Relaxed structures: P2/c InNbO4(010) on Pnma Sr2Ge(100)

2 cells of InNbO4(010) on 1 of Sr2Ge(100), with [001] along [010]; the film is strained by +0.4% and −1.8% in the plane and +0.9% along its normal. The learned potential PET-MAD placed the film on the substrate, for up to three pairs of terminations. DFT then relaxed up to 6 Å on each side of the interface, with the rest of the substrate held and the rest of the film rigid, and the same atoms of each slab alone.

The interface (12 Ge, 16 In, 16 Nb, 64 O and 24 Sr atoms), relaxed in r2SCAN+rVV10:
132
Lattice="5.1402 0 0 0 9.5694 0 0 0 60.48" pbc="T T F"
Sr 1.286 7.729 6.569
Sr 1.284 3.782 7.051
Ge 3.856 5.863 7.799
Ge 1.287 0.982 8.272
Sr 3.858 8.996 8.923
Sr 3.861 3.115 9.899
Sr 1.289 6.472 10.261
Sr 1.285 0.746 11.427
Ge 3.855 8.595 12.128
Ge 1.285 3.81 12.185
Sr 3.855 5.537 12.952
Sr 3.855 1.677 14.033
Sr 1.285 7.893 14.335
Sr 1.285 4.032 15.416
Ge 1.285 0.974 16.24
Ge 3.855 5.759 16.183
Sr 3.855 8.817 17.007
Sr 3.855 3.108 18.088
Sr 1.285 6.461 18.39
Sr 1.285 0.753 19.471
Ge 3.855 8.595 20.238
Ge 1.285 3.81 20.295
Sr 3.855 5.537 21.062
Sr 3.855 1.677 22.143
Sr 1.285 7.893 22.445
Sr 1.285 4.032 23.527
Ge 3.855 5.759 24.293
Ge 1.285 0.974 24.35
Sr 3.851 8.789 25
Sr 3.851 3.14 26.32
Sr 1.206 6.452 26.766
Sr 1.323 0.517 27.537
Ge 3.886 8.478 28.013
Ge 1.287 3.618 28.969
Sr 3.645 5.948 29.813
Sr 3.997 1.518 29.944
O 4.859 0.243 31.919
In 1.268 3.726 31.888
O 4.528 5.06 31.883
O 2.809 7.224 31.874
O 3.154 2.439 31.971
In 1.274 8.517 32.508
Nb 3.985 1.375 33.218
Nb 3.697 6.091 33.157
O 0.452 2.438 33.549
O 2.095 5.025 33.516
O 2.36 0.272 33.633
O 0.171 7.19 33.611
O 2.749 7.197 34.745
O 4.926 0.263 34.778
O 3.004 2.355 34.812
O 4.678 5.1 34.769
Nb 1.352 1.374 35.215
Nb 1.187 6.084 35.189
In 3.836 8.504 36.023
In 3.842 3.742 36.101
O 2.088 0.117 36.419
O 0.514 2.576 36.393
O 2.02 4.889 36.379
O 0.452 7.332 36.405
O 4.633 0.1 37.781
O 3.05 2.58 37.783
O 4.633 4.885 37.781
O 3.05 7.364 37.783
In 1.268 3.728 38.133
In 1.268 8.512 38.133
Nb 3.839 1.337 38.962
Nb 3.839 6.121 38.962
O 2.234 0.296 39.42
O 0.303 2.38 39.425
O 2.234 5.081 39.42
O 0.303 7.165 39.425
O 4.805 0.293 40.589
O 2.874 2.379 40.588
O 4.805 5.078 40.589
O 2.874 7.164 40.588
Nb 1.269 1.337 41.049
Nb 1.269 6.122 41.049
In 3.839 3.728 41.879
In 3.839 8.513 41.879
O 2.062 0.099 42.228
O 0.48 2.578 42.231
O 2.062 4.884 42.228
O 0.48 7.363 42.231
O 4.633 0.1 43.617
O 3.05 2.58 43.618
O 4.633 4.885 43.617
O 3.05 7.364 43.618
In 1.268 3.728 43.969
In 1.268 8.512 43.969
Nb 3.839 1.337 44.798
Nb 3.839 6.121 44.798
O 2.234 0.296 45.256
O 0.303 2.38 45.26
O 2.234 5.081 45.256
O 0.303 7.165 45.26
O 4.805 0.293 46.424
O 2.874 2.379 46.423
O 4.805 5.078 46.424
O 2.874 7.164 46.423
Nb 1.269 1.337 46.884
Nb 1.269 6.122 46.884
In 3.839 3.728 47.714
In 3.839 8.513 47.714
O 2.062 0.099 48.064
O 0.48 2.578 48.066
O 2.062 4.884 48.064
O 0.48 7.363 48.066
O 4.631 0.103 49.428
O 3.049 2.575 49.428
O 4.631 4.887 49.428
O 3.049 7.359 49.428
In 1.268 3.729 49.812
In 1.268 8.514 49.812
Nb 3.84 1.338 50.592
Nb 3.84 6.122 50.592
O 2.257 0.289 51.088
O 0.281 2.388 51.091
O 2.257 5.074 51.088
O 0.281 7.173 51.091
O 4.862 0.282 52.223
O 2.819 2.395 52.222
O 4.862 5.067 52.223
O 2.819 7.179 52.222
Nb 1.271 1.338 52.792
Nb 1.271 6.122 52.792
In 3.841 3.73 53.354
In 3.841 8.515 53.354
O 2.26 0.197 53.898
O 0.285 2.481 53.899
O 2.26 4.981 53.898
O 0.285 7.266 53.899

The strained slab of P2/c InNbO4(010) alone (16 In, 16 Nb and 64 O atoms), relaxed in r2SCAN+rVV10:
96
Lattice="5.1402 0 0 0 9.5694 0 0 0 35.84" pbc="T T F"
O 4.823 0.197 6.943
O 2.864 2.483 6.943
O 4.823 4.982 6.943
O 2.864 7.267 6.943
In 1.273 3.732 7.475
In 1.273 8.517 7.475
Nb 3.843 1.34 8.051
Nb 3.843 6.124 8.051
O 2.294 0.275 8.625
O 0.251 2.405 8.624
O 2.294 5.06 8.625
O 0.251 7.19 8.624
O 4.829 0.29 9.747
O 2.854 2.39 9.747
O 4.829 5.075 9.747
O 2.854 7.175 9.747
Nb 1.272 1.34 10.242
Nb 1.272 6.125 10.242
In 3.841 3.733 11.03
In 3.841 8.518 11.03
O 2.063 0.108 11.413
O 0.479 2.573 11.413
O 2.063 4.893 11.413
O 0.479 7.357 11.413
O 4.635 0.103 12.777
O 3.051 2.582 12.779
O 4.635 4.888 12.777
O 3.051 7.367 12.779
In 1.27 3.73 13.13
In 1.27 8.515 13.13
Nb 3.84 1.339 13.959
Nb 3.84 6.124 13.959
O 2.235 0.299 14.416
O 0.305 2.383 14.421
O 2.235 5.084 14.416
O 0.305 7.167 14.421
O 4.807 0.296 15.585
O 2.875 2.382 15.584
O 4.807 5.081 15.585
O 2.875 7.167 15.584
Nb 1.271 1.34 16.045
Nb 1.271 6.125 16.045
In 3.84 3.731 16.875
In 3.84 8.516 16.875
O 2.063 0.102 17.224
O 0.482 2.581 17.227
O 2.063 4.886 17.224
O 0.482 7.366 17.227
O 4.635 0.103 18.613
O 3.051 2.582 18.615
O 4.635 4.888 18.613
O 3.051 7.367 18.615
In 1.27 3.73 18.965
In 1.27 8.515 18.965
Nb 3.84 1.339 19.794
Nb 3.84 6.124 19.794
O 2.235 0.299 20.252
O 0.305 2.383 20.257
O 2.235 5.084 20.252
O 0.305 7.167 20.257
O 4.807 0.296 21.421
O 2.875 2.382 21.42
O 4.807 5.081 21.421
O 2.875 7.167 21.42
Nb 1.271 1.34 21.881
Nb 1.271 6.125 21.881
In 3.84 3.731 22.71
In 3.84 8.516 22.71
O 2.063 0.102 23.06
O 0.482 2.581 23.062
O 2.063 4.886 23.06
O 0.482 7.366 23.062
O 4.633 0.105 24.424
O 3.051 2.578 24.424
O 4.633 4.89 24.424
O 3.051 7.362 24.424
In 1.27 3.732 24.808
In 1.27 8.517 24.808
Nb 3.842 1.341 25.588
Nb 3.842 6.125 25.588
O 2.259 0.292 26.084
O 0.282 2.391 26.087
O 2.259 5.077 26.084
O 0.282 7.176 26.087
O 4.863 0.285 27.219
O 2.821 2.397 27.218
O 4.863 5.069 27.219
O 2.821 7.182 27.218
Nb 1.272 1.34 27.788
Nb 1.272 6.125 27.788
In 3.842 3.733 28.35
In 3.842 8.518 28.35
O 2.262 0.199 28.894
O 0.287 2.484 28.895
O 2.262 4.984 28.894
O 0.287 7.269 28.895
